Relaxed point defects in CdPAs (Pna21)

Each is one defect in a periodic cell, named by the atoms that it adds and removes. Nearby atoms may have rearranged, and its site needn't be the most stable one. Unless it was free, the lattice is the bulk crystal's, which may come from another functional.

One Cd vacancy (As16Cd15P16, charge +2, atomic moments summing to 1 μB), relaxed in r2SCAN:
47
Lattice="0 11.1619 0 -10.085 5.581 0 0 5.581 10.7829" pbc="T T T"
P -5.984 5.101 0.339
P -1.285 3.158 0.505
P -1.18 8.824 0.547
P -6.326 10.802 0.493
Cd -8.512 11.802 1.342
Cd -3.34 13.146 1.4
Cd -3.361 7.848 1.451
As -9.85 15.429 2.074
As -5.104 4.392 2.231
As -10.028 9.695 2.162
As -5.053 9.822 2.193
P -8.866 7.908 3.03
P -8.865 13.642 3.127
P -3.747 5.976 3.191
P -3.806 11.43 3.227
Cd -1.522 10.525 4.041
Cd -1.591 4.959 4.073
Cd -6.77 8.956 4.079
Cd -6.768 14.523 4.196
As -0.083 7.094 4.821
As -10.042 18.265 4.823
As -5.111 6.897 4.867
As -5.108 12.476 4.866
P -1.253 14.305 5.847
P -1.264 8.735 5.896
P -6.326 10.814 5.864
P -6.267 16.371 5.913
Cd -8.491 11.826 6.73
Cd -3.431 7.717 6.776
Cd -3.419 13.322 6.753
Cd -8.441 17.362 6.799
As -10.032 9.711 7.503
As -5.027 9.826 7.527
As -10.046 15.296 7.564
As -4.986 15.388 7.605
P -3.801 11.507 8.532
P -8.903 13.586 8.604
P -3.817 17.087 8.604
P -8.909 19.18 8.58
Cd -6.699 8.904 9.371
Cd -1.66 10.524 9.47
Cd -6.702 14.547 9.495
Cd -1.628 16.085 9.451
As -4.973 12.52 10.273
As -0.129 12.655 10.255
As -5.121 18.063 10.299
As -10.063 12.636 10.371

One Cd vacancy (As16Cd15P16, charge +4), relaxed in r2SCAN:
47
Lattice="0 11.1619 0 -10.085 5.581 0 0 5.581 10.7829" pbc="T T T"
P -5.964 5.116 0.314
P -1.307 3.154 0.493
P -6.373 10.78 0.474
P -1.148 8.91 0.613
Cd -8.533 11.83 1.327
Cd -3.364 13.117 1.375
Cd -3.343 7.853 1.459
As -10.079 9.727 2.14
As -9.818 15.488 2.135
As -5.12 4.393 2.211
As -5.103 9.791 2.158
P -8.924 7.881 2.911
P -8.859 13.656 3.132
P -3.77 5.977 3.179
P -3.828 11.385 3.191
Cd -1.616 5.008 4.071
Cd -6.779 8.887 4.082
Cd -1.557 10.489 4.084
Cd -6.757 14.506 4.194
As -0.087 7.127 4.826
As -5.103 12.445 4.835
As -9.893 18.334 4.835
As -5.114 6.882 4.873
P -6.338 10.8 5.839
P -1.216 14.325 5.8
P -1.265 8.737 5.949
P -6.26 16.343 5.91
Cd -8.471 11.838 6.719
Cd -3.382 13.296 6.72
Cd -3.44 7.695 6.794
Cd -8.382 17.34 6.904
As -10.047 9.726 7.5
As -5.042 9.815 7.506
As -10.033 15.311 7.599
As -4.977 15.364 7.583
P -3.79 11.492 8.491
P -8.922 13.583 8.627
P -3.835 17.059 8.615
P -8.928 19.211 8.6
Cd -6.711 8.921 9.376
Cd -1.68 10.513 9.474
Cd -6.674 14.485 9.501
Cd -1.636 16.11 9.474
As -4.91 12.511 10.25
As -0.192 12.715 10.269
As -5.165 18.043 10.287
As -9.959 12.661 10.459

One Cd vacancy (As16Cd15P16, charge +3, atomic moments summing to 0.5 μB), relaxed in r2SCAN:
47
Lattice="0 11.1619 0 -10.085 5.581 0 0 5.581 10.7829" pbc="T T T"
P -5.976 5.111 0.331
P -1.286 3.154 0.516
P -1.149 8.893 0.545
P -6.346 10.795 0.475
Cd -3.344 7.853 1.433
Cd -8.506 11.824 1.354
Cd -3.348 13.128 1.394
As -9.871 15.477 2.117
As -5.099 4.399 2.218
As -10.017 9.693 2.162
As -5.079 9.805 2.16
P -8.882 7.87 2.99
P -8.854 13.685 3.121
P -3.735 5.981 3.169
P -3.826 11.398 3.211
Cd -1.589 4.973 4.057
Cd -6.747 8.891 4.092
Cd -1.568 10.529 4.115
Cd -6.744 14.521 4.195
As -0.097 7.136 4.808
As -5.079 6.882 4.867
As -5.128 12.443 4.856
As -9.947 18.301 4.852
P -1.259 14.298 5.807
P -1.255 8.747 5.948
P -6.352 10.787 5.857
P -6.245 16.361 5.91
Cd -8.5 11.834 6.716
Cd -3.417 13.295 6.733
Cd -3.435 7.714 6.794
Cd -8.383 17.339 6.874
As -10.046 9.701 7.482
As -5.05 9.811 7.525
As -10.035 15.313 7.597
As -4.969 15.375 7.597
P -3.804 11.49 8.515
P -8.898 13.584 8.602
P -3.832 17.086 8.611
P -8.939 19.186 8.591
Cd -6.728 8.915 9.382
Cd -1.636 16.101 9.417
Cd -1.676 10.522 9.489
Cd -6.689 14.531 9.479
As -4.955 12.519 10.254
As -0.149 12.674 10.291
As -5.138 18.067 10.297
As -10.079 12.64 10.352

One Cd vacancy (As16Cd15P16, charge +1, atomic moments summing to 1.5 μB), relaxed in r2SCAN:
47
Lattice="0 11.1619 0 -10.085 5.581 0 0 5.581 10.7829" pbc="T T T"
P -1.274 3.131 0.49
P -6.232 5.214 0.481
P -1.204 8.793 0.547
P -6.311 10.807 0.495
Cd -8.51 11.804 1.331
Cd -3.395 7.776 1.418
Cd -3.401 13.238 1.41
As -9.846 15.395 2.057
As -5.015 4.293 2.172
As -10.032 9.697 2.153
As -5.028 9.82 2.183
P -8.863 7.928 3.043
P -8.832 13.638 3.136
P -3.77 5.93 3.189
P -3.784 11.44 3.211
Cd -1.508 10.515 4.019
Cd -1.603 4.963 4.068
Cd -6.748 8.96 4.077
Cd -6.683 14.558 4.104
As -0.069 7.089 4.814
As -10.047 18.274 4.828
As -5.108 6.896 4.854
As -5.093 12.461 4.867
P -1.254 8.731 5.89
P -6.308 10.8 5.873
P -1.264 14.308 5.859
P -6.268 16.38 5.898
Cd -8.471 11.828 6.723
Cd -3.442 7.734 6.766
Cd -3.426 13.299 6.787
Cd -8.432 17.376 6.802
As -10.029 9.718 7.507
As -5.028 9.813 7.566
As -10.034 15.299 7.554
As -4.988 15.4 7.592
P -3.815 11.48 8.577
P -8.877 13.597 8.589
P -3.813 17.093 8.597
P -8.889 19.2 8.582
Cd -6.711 8.99 9.47
Cd -1.649 10.506 9.464
Cd -6.663 14.532 9.501
Cd -1.627 16.083 9.464
As -0.129 12.65 10.233
As -5.051 12.489 10.289
As -10.042 12.63 10.347
As -5.123 18.075 10.285

One Cd vacancy (As16Cd15P16, charge -1, atomic moments summing to 0.5 μB), loosely relaxed in r2SCAN:
47
Lattice="0 11.1619 0 -10.085 5.581 0 0 5.581 10.7829" pbc="T T T"
P -1.239 3.101 0.478
P -6.295 10.812 0.502
P -6.419 5.359 0.597
P -1.237 8.714 0.558
Cd -8.51 11.786 1.341
Cd -3.437 7.728 1.39
Cd -3.421 13.293 1.388
As -9.829 15.355 2.009
As -5.016 4.273 2.118
As -10.01 9.67 2.175
As -5 9.825 2.193
P -8.844 7.943 3.112
P -3.798 5.896 3.194
P -3.754 11.46 3.197
P -8.846 13.615 3.153
Cd -1.471 10.511 3.942
Cd -6.659 14.573 4.043
Cd -1.622 4.926 4.07
Cd -6.761 9.014 4.058
As -5.124 6.901 4.847
As -0.07 7.048 4.818
As -0.062 12.682 4.823
As -5.07 12.473 4.857
P -1.254 8.723 5.854
P -6.273 10.809 5.88
P -1.257 14.324 5.918
P -6.289 16.383 5.886
Cd -8.455 11.818 6.725
Cd -8.478 17.414 6.729
Cd -3.445 7.739 6.757
Cd -3.421 13.295 6.794
As -10.02 15.29 7.519
As -10.006 9.731 7.556
As -5.031 9.809 7.601
As -4.988 15.414 7.578
P -3.794 11.46 8.586
P -8.855 13.6 8.57
P -3.787 17.082 8.597
P -8.836 19.212 8.59
Cd -1.613 10.483 9.449
Cd -6.639 14.532 9.5
Cd -1.606 16.088 9.526
Cd -6.721 9.113 9.599
As -0.102 12.633 10.207
As -5.097 12.448 10.279
As -10.009 12.615 10.335
As -5.133 18.08 10.259

One As vacancy (As15Cd16P16, charge +1), relaxed in r2SCAN:
47
Lattice="0 11.1619 0 -10.085 5.581 0 0 5.581 10.7829" pbc="T T T"
P -6.324 5.232 0.424
P -1.249 3.201 0.467
P -1.236 8.669 0.504
P -6.336 10.934 0.579
Cd -8.484 6.258 1.296
Cd -3.459 7.725 1.345
Cd -3.43 13.386 1.406
Cd -8.541 11.961 1.653
As -10.049 15.307 2.142
As -5.133 4.234 2.191
As -10.016 9.727 2.172
As -4.993 9.878 2.167
P -3.86 5.887 3.154
P -8.854 8.026 3.175
P -3.833 11.557 3.213
P -9.284 13.741 3.666
Cd -1.818 4.661 3.974
Cd -6.651 8.974 4.047
Cd -1.683 10.563 4.072
Cd -6.874 14.629 4.16
As -0.078 12.633 4.847
As -5.056 6.919 4.88
As -5.175 12.539 4.856
P -0.832 8.452 5.419
P -6.215 10.766 5.867
P -1.234 14.297 5.919
P -6.27 16.442 5.918
Cd -3.167 7.643 6.653
Cd -8.479 17.388 6.747
Cd -3.469 13.356 6.766
Cd -8.168 11.657 7.161
As -10.01 15.141 7.25
As -4.813 9.802 7.489
As -10.013 9.721 7.577
As -5.005 15.438 7.615
P -3.742 11.518 8.557
P -8.844 13.644 8.582
P -3.759 17.086 8.597
P -8.805 19.202 8.567
Cd -1.526 10.533 9.349
Cd -6.569 8.985 9.382
Cd -6.714 14.706 9.543
Cd -1.634 16.054 9.509
As -0.115 7.084 10.206
As -5.126 12.487 10.206
As -5.062 18.106 10.273
As -10.045 18.19 10.275

One As vacancy (As15Cd16P16, charge +3), relaxed in r2SCAN:
47
Lattice="0 11.1619 0 -10.085 5.581 0 0 5.581 10.7829" pbc="T T T"
P -1.202 8.649 0.429
P -1.279 3.188 0.471
P -6.301 5.205 0.474
P -6.272 10.779 0.519
Cd -8.447 6.325 1.288
Cd -8.403 11.832 1.341
Cd -3.418 7.736 1.356
Cd -3.44 13.33 1.355
As -10.015 9.767 2.12
As -5.018 4.259 2.171
As -4.959 9.807 2.172
As -10.072 15.19 2.182
P -8.779 13.678 3.045
P -8.837 8.082 3.117
P -3.812 5.933 3.176
P -3.8 11.514 3.152
Cd -1.811 4.629 3.937
Cd -6.648 8.978 4.036
Cd -6.695 14.628 4.113
Cd -1.714 10.705 4.305
As -5.103 12.5 4.823
As -10.051 18.234 4.82
As -5.074 6.911 4.891
P -6.239 10.779 5.83
P -1.221 14.262 5.858
P -6.261 16.392 5.905
P -1.566 9.115 6.3
Cd -3.431 13.321 6.748
Cd -8.324 17.568 6.727
Cd -3.441 7.562 6.872
Cd -8.199 11.671 7.117
As -9.847 15.259 7.391
As -10.069 9.775 7.504
As -4.942 9.833 7.53
As -5.038 15.346 7.583
P -8.838 19.297 8.519
P -3.787 11.52 8.557
P -3.833 16.974 8.634
P -8.878 13.569 8.671
Cd -1.616 10.554 9.429
Cd -6.622 8.957 9.473
Cd -6.692 14.572 9.513
Cd -1.67 16.022 9.461
As -0.2 7.03 10.235
As -5.109 12.472 10.24
As -10.04 18.184 10.159
As -5.107 18.032 10.268

One As vacancy (As15Cd16P16, charge -1), loosely relaxed in r2SCAN:
47
Lattice="0 11.1619 0 -10.085 5.581 0 0 5.581 10.7829" pbc="T T T"
P -1.228 3.162 0.533
P -6.246 5.242 0.548
P -1.188 8.751 0.495
P -6.239 10.797 0.518
Cd -8.315 12.011 1.305
Cd -8.501 6.168 1.386
Cd -3.378 7.782 1.368
Cd -3.345 13.226 1.475
As -9.922 9.761 2.13
As -4.879 4.28 2.196
As -4.985 9.807 2.23
As -9.946 15.207 2.223
P -3.771 6.002 3.229
P -8.858 8.02 3.198
P -8.822 13.458 3.246
P -3.716 11.387 3.296
Cd -1.676 4.772 3.966
Cd -6.69 14.566 3.958
Cd -6.711 9.034 4.137
Cd -1.58 10.14 4.199
As -5.092 12.509 4.835
As -0.17 12.599 4.785
As -5.124 6.939 4.93
P -6.439 10.963 5.858
P -1.267 14.298 5.887
P -6.304 16.379 5.865
P -1.062 8.346 5.993
Cd -8.814 12.133 6.46
Cd -8.552 17.34 6.683
Cd -3.379 7.788 6.798
Cd -3.465 13.337 6.781
As -9.991 9.781 7.464
As -5.103 9.907 7.504
As -0.054 9.71 7.566
As -5.002 15.439 7.586
P -8.82 19.237 8.495
P -3.846 11.503 8.567
P -8.835 13.704 8.594
P -3.787 17.099 8.593
Cd -1.573 16.126 9.444
Cd -6.645 9.013 9.498
Cd -1.67 10.537 9.498
Cd -6.65 14.593 9.504
As -0.034 7.088 10.241
As -0.045 12.663 10.166
As -5.094 12.499 10.278
As -5.05 18.069 10.308

One As vacancy (As15Cd16P16, charge -3), relaxed in r2SCAN:
47
Lattice="0 11.1619 0 -10.085 5.581 0 0 5.581 10.7829" pbc="T T T"
P -1.191 3.069 0.526
P -1.209 8.783 0.48
P -6.258 10.75 0.504
P -6.256 5.211 0.609
Cd -8.452 11.797 1.318
Cd -8.486 6.211 1.398
Cd -3.363 7.759 1.423
Cd -3.369 13.253 1.432
As -4.831 4.289 2.227
As -10.064 9.715 2.216
As -9.966 15.265 2.201
As -5.006 9.791 2.256
P -8.623 13.606 3.083
P -8.817 8.052 3.213
P -3.759 11.434 3.239
P -3.653 5.946 3.279
Cd -6.514 14.557 4.066
Cd -6.718 9.108 4.249
Cd -1.6 10.406 4.16
Cd -1.533 4.883 4.33
As 0 12.515 4.827
As -5.067 6.926 4.909
As -5.072 12.433 4.935
Cd -9.979 12.502 5.014
P -1.231 14.092 5.949
P -6.204 16.369 5.917
P -6.464 10.972 6.01
P -1.263 8.819 6.088
Cd -8.421 17.335 6.798
Cd -3.426 7.817 6.858
Cd -3.405 13.195 6.867
As -9.864 9.724 7.31
As -5.128 9.84 7.592
As -4.897 15.395 7.617
As -10.013 15.358 7.706
P -8.785 13.559 8.434
P -3.717 17.071 8.63
P -8.85 19.193 8.568
P -3.839 11.404 8.667
Cd -1.401 16.126 9.3
Cd -6.693 14.548 9.441
Cd -6.708 8.999 9.554
Cd -1.649 10.479 9.587
As -10.011 12.645 10.168
As -0.101 12.641 10.232
As -5.1 12.467 10.327
As -5.076 18.029 10.303

One As vacancy (As15Cd16P16, charge +2, atomic moments summing to 0.5 μB), relaxed in r2SCAN:
47
Lattice="0 11.1619 0 -10.085 5.581 0 0 5.581 10.7829" pbc="T T T"
P -1.269 3.171 0.465
P -6.296 5.224 0.48
P -1.211 8.663 0.489
P -6.287 10.802 0.516
Cd -8.499 6.219 1.328
Cd -3.422 7.733 1.357
Cd -8.375 11.906 1.412
Cd -3.437 13.333 1.36
As -9.984 9.751 2.091
As -5.014 4.26 2.176
As -4.956 9.826 2.159
As -10.014 15.18 2.227
P -8.831 8.058 3.116
P -3.815 5.939 3.181
P -3.782 11.513 3.159
P -8.898 13.541 3.272
Cd -1.773 4.659 3.897
Cd -6.648 8.984 4.021
Cd -1.632 10.604 4.146
Cd -6.733 14.592 4.065
As -5.09 12.513 4.815
As -0.009 12.662 4.805
As -5.09 6.911 4.895
P -6.228 10.794 5.821
P -1.231 14.296 5.85
P -6.281 16.38 5.881
P -1.566 9.118 6.242
Cd -3.423 13.327 6.741
Cd -8.356 17.558 6.697
Cd -3.442 7.579 6.865
Cd -8.214 11.684 7.078
As -9.887 15.275 7.396
As -10.067 9.777 7.515
As -4.942 9.844 7.531
As -5.044 15.357 7.574
P -8.829 19.291 8.519
P -3.776 11.529 8.557
P -8.877 13.58 8.647
P -3.825 16.976 8.626
Cd -1.597 10.573 9.447
Cd -6.621 8.976 9.478
Cd -6.698 14.587 9.509
Cd -1.657 16.026 9.497
As -0.166 7.028 10.229
As -5.112 12.484 10.233
As -10.027 18.219 10.193
As -5.103 18.04 10.26

One P vacancy (As16Cd16P15, charge +1), relaxed in r2SCAN:
47
Lattice="0 11.1619 0 -10.085 5.581 0 0 5.581 10.7829" pbc="T T T"
P -6.214 5.196 0.467
P -1.274 8.707 0.506
P -6.291 10.806 0.502
P -1.07 3.12 0.784
Cd -8.552 5.853 0.891
Cd -3.447 7.712 1.384
Cd -8.448 11.823 1.4
Cd -3.368 13.303 1.408
As -4.98 4.213 2.177
As -4.984 9.836 2.171
As -10.061 15.279 2.168
As -9.764 9.235 2.59
P -3.8 5.887 3.172
P -3.806 11.499 3.221
P -8.879 13.613 3.206
Cd -1.596 4.98 4.047
Cd -6.571 8.994 4.126
Cd -1.514 10.759 4.108
Cd -6.679 14.563 4.069
As -10.033 18.616 4.519
As -5.111 6.866 4.842
As -0.145 7.133 4.856
As -5.122 12.493 4.896
P -1.285 8.857 5.876
P -6.344 10.845 5.921
P -1.278 14.313 5.892
P -6.331 16.386 5.858
Cd -8.549 11.849 6.746
Cd -8.491 17.497 6.666
Cd -3.428 7.763 6.759
Cd -3.41 13.26 6.813
As -10.071 9.717 7.542
As -10.043 15.374 7.547
As -5.021 15.413 7.542
As -5.019 9.825 7.569
P -3.75 11.431 8.616
P -8.877 13.67 8.561
P -3.83 17.081 8.558
P -8.877 19.21 8.573
Cd -1.696 16.049 9.449
Cd -6.662 8.954 9.456
Cd -6.68 14.591 9.459
Cd -1.574 10.46 9.6
As -0.174 7.101 10.159
As -5.087 12.476 10.228
As -0.081 12.622 10.261
As -5.086 18.065 10.281

One P vacancy (As16Cd16P15, charge +3), relaxed in r2SCAN:
47
Lattice="0 11.1619 0 -10.085 5.581 0 0 5.581 10.7829" pbc="T T T"
P -6.149 5.198 0.429
P -1.256 8.749 0.521
P -6.327 10.796 0.468
P -1.124 3.06 0.757
Cd -8.476 5.854 0.902
Cd -3.445 7.768 1.348
Cd -8.31 12.106 1.3
Cd -3.433 13.271 1.387
As -4.96 4.223 2.167
As -5.048 9.821 2.153
As -10.066 15.345 2.188
As -10.056 9.036 2.734
P -3.825 5.941 3.127
P -3.858 11.481 3.191
P -8.871 13.683 3.202
Cd -1.709 5.091 4.145
Cd -1.666 10.597 4.135
Cd -6.671 14.593 4.056
Cd -6.532 9.012 4.188
As -0.002 12.872 4.508
As -5.08 6.879 4.85
As -0.09 7.115 4.851
As -5.14 12.503 4.865
P -1.153 14.356 5.821
P -6.308 16.386 5.844
P -1.265 8.781 5.9
P -6.316 10.864 5.945
Cd -3.418 7.752 6.782
Cd -8.512 11.86 6.77
Cd -3.442 13.318 6.754
Cd -8.416 17.377 6.832
As -5.017 15.409 7.524
As -10.065 9.698 7.556
As -4.954 9.85 7.554
As -10.056 15.33 7.572
P -3.837 17.074 8.549
P -3.695 11.477 8.583
P -8.895 13.647 8.605
P -8.841 19.225 8.569
Cd -6.614 8.986 9.411
Cd -6.674 14.559 9.438
Cd -1.735 16.047 9.465
Cd -1.57 10.474 9.622
As -0.153 7.031 10.178
As -5.045 12.497 10.195
As -5.113 18.051 10.245
As -0.083 12.669 10.252

One P vacancy (As16Cd16P15, charge -1), loosely relaxed in r2SCAN:
47
Lattice="0 11.1619 0 -10.085 5.581 0 0 5.581 10.7829" pbc="T T T"
P -1.223 3.203 0.465
P -1.267 8.76 0.531
P -6.331 10.856 0.535
P -6.302 5.316 0.563
Cd -8.596 6.302 1.18
Cd -3.37 13.288 1.396
Cd -3.416 7.722 1.456
Cd -8.688 11.594 1.464
As -4.986 4.245 2.181
As -9.749 9.227 2.15
As -5.035 9.826 2.205
As -9.99 15.344 2.15
P -8.846 13.625 3.147
P -3.715 5.837 3.214
P -3.771 11.462 3.234
Cd -1.396 4.787 3.907
Cd -6.768 8.895 4.117
Cd -6.676 14.572 4.085
Cd -1.384 10.8 4.163
As -5.087 6.847 4.844
As -0.143 7.106 4.774
As -9.756 18.435 4.758
As -5.112 12.474 4.889
P -1.278 8.807 5.857
P -6.359 10.818 5.882
P -1.15 14.223 5.873
P -6.293 16.373 5.906
Cd -8.577 11.814 6.695
Cd -3.451 7.794 6.773
Cd -3.358 13.296 6.766
Cd -8.5 17.404 6.778
As -10.017 15.312 7.526
As -10.049 9.687 7.567
As -5.082 9.842 7.603
As -4.974 15.4 7.573
P -8.866 13.623 8.54
P -3.836 11.494 8.58
P -3.824 17.105 8.58
P -8.862 19.199 8.648
Cd -1.649 10.531 9.432
Cd -1.683 16.052 9.436
Cd -6.691 14.625 9.493
Cd -6.716 9.037 9.574
As -0.211 7.082 10.102
As -5.088 12.523 10.28
As -0.123 12.647 10.269
As -5.111 18.083 10.296

One P vacancy (As16Cd16P15, charge -3), relaxed in r2SCAN:
47
Lattice="0 11.1619 0 -10.085 5.581 0 0 5.581 10.7829" pbc="T T T"
P -1.334 3.203 0.374
P -6.388 5.321 0.539
P -1.221 8.771 0.549
P -6.337 10.796 0.582
Cd -3.411 7.756 1.414
Cd -8.691 11.635 1.435
Cd -3.443 13.316 1.376
Cd -8.245 7.037 1.794
As -10.015 9.427 2.088
As -9.839 15.384 2.079
As -5.029 4.275 2.152
As -4.968 9.827 2.235
P -3.749 5.867 3.188
P -3.706 11.484 3.209
P -8.831 13.624 3.161
Cd -6.84 8.464 3.753
Cd -1.523 4.841 3.957
Cd -1.327 10.743 4.108
Cd -6.654 14.573 4.094
As -9.93 18.487 4.734
As -0.109 7.071 4.788
As -4.971 6.849 4.931
As -5.146 12.397 4.862
P -6.361 10.638 5.734
P -1.244 8.763 5.863
P -1.314 14.277 5.904
P -6.257 16.395 5.924
Cd -8.496 11.729 6.668
Cd -8.538 17.424 6.656
Cd -3.475 13.292 6.77
Cd -3.37 7.736 6.861
As -0.021 4.12 7.55
As -5.094 9.776 7.547
As -9.939 15.243 7.514
As -5.006 15.395 7.629
P -3.858 11.443 8.528
P -8.843 13.523 8.58
P -8.883 19.206 8.577
P -3.813 17.064 8.666
Cd -1.619 10.535 9.329
Cd -6.747 9.056 9.543
Cd -6.693 14.564 9.533
Cd -1.579 16.164 9.534
As -0.111 12.657 10.222
As -0.028 7.049 10.344
As -5.081 12.461 10.259
As -5.195 18.055 10.302

One P vacancy (As16Cd16P15, charge +2, atomic moments summing to 0.5 μB), relaxed in r2SCAN:
47
Lattice="0 11.1619 0 -10.085 5.581 0 0 5.581 10.7829" pbc="T T T"
P -6.186 5.19 0.451
P -1.269 8.733 0.512
P -6.312 10.804 0.481
P -1.075 3.079 0.803
Cd -8.517 5.864 0.894
Cd -8.339 12.052 1.315
Cd -3.453 7.743 1.366
Cd -3.392 13.279 1.402
As -4.966 4.211 2.168
As -5.026 9.832 2.165
As -10.077 15.333 2.174
As -9.838 9.071 2.692
P -3.8 5.904 3.139
P -3.84 11.489 3.211
P -8.87 13.681 3.195
Cd -1.629 5.029 4.085
Cd -6.568 8.993 4.149
Cd -1.6 10.678 4.135
Cd -6.665 14.582 4.074
As -0.013 12.917 4.545
As -5.089 6.869 4.837
As -0.101 7.128 4.839
As -5.133 12.492 4.893
P -1.276 8.806 5.883
P -6.33 10.842 5.937
P -1.241 14.342 5.872
P -6.317 16.394 5.854
Cd -8.482 17.447 6.7
Cd -3.423 7.747 6.767
Cd -8.525 11.862 6.751
Cd -3.429 13.291 6.803
As -10.066 9.723 7.546
As -5.025 15.413 7.539
As -4.983 9.83 7.567
As -10.06 15.355 7.554
P -3.722 11.449 8.61
P -8.894 13.664 8.579
P -3.832 17.075 8.553
P -8.866 19.218 8.552
Cd -6.646 8.963 9.43
Cd -6.686 14.574 9.448
Cd -1.715 16.046 9.454
Cd -1.568 10.458 9.632
As -0.17 7.067 10.162
As -5.075 12.483 10.214
As -0.085 12.654 10.248
As -5.096 18.057 10.262

One P vacancy (As16Cd16P15, charge -2, atomic moments summing to 0.5 μB), relaxed in r2SCAN:
47
Lattice="0 11.1619 0 -10.085 5.581 0 0 5.581 10.7829" pbc="T T T"
P -1.293 3.173 0.394
P -1.24 8.782 0.545
P -6.334 10.825 0.535
P -6.392 5.384 0.607
Cd -8.661 11.675 1.397
Cd -3.425 13.291 1.382
Cd -3.403 7.753 1.452
Cd -8.313 7.056 1.707
As -9.905 9.417 2.061
As -9.841 15.382 2.057
As -5.021 4.266 2.155
As -5.031 9.811 2.217
P -8.84 13.625 3.145
P -3.729 5.843 3.202
P -3.745 11.451 3.211
Cd -6.918 8.643 3.922
Cd -1.471 4.797 3.957
Cd -1.345 10.713 4.068
Cd -6.657 14.549 4.086
As -0.123 7.073 4.771
As -9.819 18.386 4.768
As -5.036 6.841 4.872
As -5.136 12.399 4.873
P -1.264 8.767 5.844
P -6.377 10.679 5.785
P -1.218 14.205 5.864
P -6.252 16.359 5.914
Cd -8.534 11.75 6.671
Cd -3.431 7.775 6.808
Cd -3.414 13.258 6.761
Cd -8.488 17.382 6.755
As -0.005 4.093 7.538
As -9.978 15.245 7.517
As -5.132 9.784 7.595
As -4.953 15.391 7.597
P -3.877 11.447 8.562
P -8.842 13.547 8.559
P -3.806 17.096 8.622
P -8.884 19.196 8.615
Cd -1.644 10.515 9.36
Cd -6.676 14.584 9.488
Cd -1.602 16.141 9.494
Cd -6.787 9.095 9.612
As -0.149 12.653 10.231
As -0.036 7.032 10.292
As -5.076 12.503 10.288
As -5.168 18.081 10.283

One interstitial Cd atom (As16Cd17P16, charge -2), relaxed in r2SCAN:
49
Lattice="0 11.1619 0 -10.085 5.581 0 0 5.581 10.7829" pbc="T T T"
P -6.287 5.22 0.48
P -1.298 8.561 0.468
P -6.288 10.743 0.492
P -1.32 3.128 0.555
Cd -8.461 6.255 1.414
Cd -3.446 7.609 1.378
Cd -8.438 11.815 1.392
Cd -3.504 13.331 1.518
As -10.034 15.204 2.062
As -0.015 4.217 2.164
As -4.972 9.74 2.155
As -5.161 4.207 2.321
P -3.827 5.838 3.187
P -8.877 8.125 3.152
P -3.763 11.372 3.206
P -8.787 13.63 3.216
Cd -7.475 16.058 3.775
Cd -1.545 10.461 4.024
Cd -1.69 4.901 4.104
Cd -6.638 8.919 4.074
As -0.11 7.028 4.775
As -5.215 12.401 4.77
As -0.065 12.625 4.813
As -4.904 7.035 4.917
P -1.182 8.72 5.888
P -6.259 10.672 5.891
P -1.332 14.249 5.859
Cd -7.175 14.077 6.005
P -6.159 16.653 6.034
Cd -8.52 11.652 6.677
Cd -3.555 13.266 6.682
Cd -8.484 17.471 6.75
Cd -3.274 7.749 6.92
As -0.048 4.092 7.542
As -4.968 9.747 7.608
As -9.937 15.256 7.552
As -4.825 15.528 7.636
P -3.762 11.445 8.54
P -8.812 13.517 8.58
P -8.887 19.214 8.585
P -3.671 17.164 8.754
Cd -1.61 10.422 9.44
Cd -6.593 14.562 9.384
Cd -6.687 8.978 9.496
Cd -1.569 16.061 9.608
As -5.081 12.433 10.207
As -0.058 12.534 10.203
As -0.086 7.052 10.318
As -5.122 18.069 10.348

One interstitial Cd atom (As16Cd17P16, charge -1, atomic moments summing to 0.4 μB), relaxed in r2SCAN:
49
Lattice="0 11.1619 0 -10.085 5.581 0 0 5.581 10.7829" pbc="T T T"
P -6.257 5.262 0.47
P -1.295 8.644 0.47
P -6.298 10.806 0.475
P -1.287 3.127 0.565
Cd -3.448 7.686 1.35
Cd -8.461 11.813 1.362
Cd -8.432 6.185 1.468
Cd -3.425 13.238 1.481
As -5.018 9.766 2.131
As -10.069 15.247 2.102
As -4.979 4.262 2.198
As -10.02 9.722 2.174
P -3.741 5.916 3.162
P -8.86 8.033 3.212
P -3.796 11.37 3.206
P -8.84 13.636 3.172
Cd -7.079 15.434 3.799
Cd -1.618 4.913 4.082
Cd -6.658 8.962 4.069
Cd -1.613 10.442 4.069
As -5.248 12.455 4.729
As -0.076 7.046 4.814
As -0.119 12.603 4.835
As -4.884 7.098 4.853
P -1.175 8.723 5.921
P -6.283 10.727 5.874
P -1.343 14.25 5.863
P -6.206 16.724 5.884
Cd -7.189 13.983 6.296
Cd -8.575 11.566 6.73
Cd -3.596 13.308 6.652
Cd -8.5 17.463 6.75
Cd -3.308 7.795 6.903
As -0.079 4.061 7.57
As -4.998 9.796 7.59
As -9.946 15.254 7.601
As -4.938 15.549 7.563
P -3.776 11.487 8.517
P -8.844 13.5 8.639
P -8.891 19.202 8.599
P -3.73 17.171 8.674
Cd -6.632 14.603 9.429
Cd -6.691 9.01 9.491
Cd -1.645 10.445 9.465
Cd -1.628 16.108 9.569
As -5.078 12.491 10.185
As -0.097 12.572 10.228
As -5.106 18.107 10.313
As -0.085 7.024 10.359
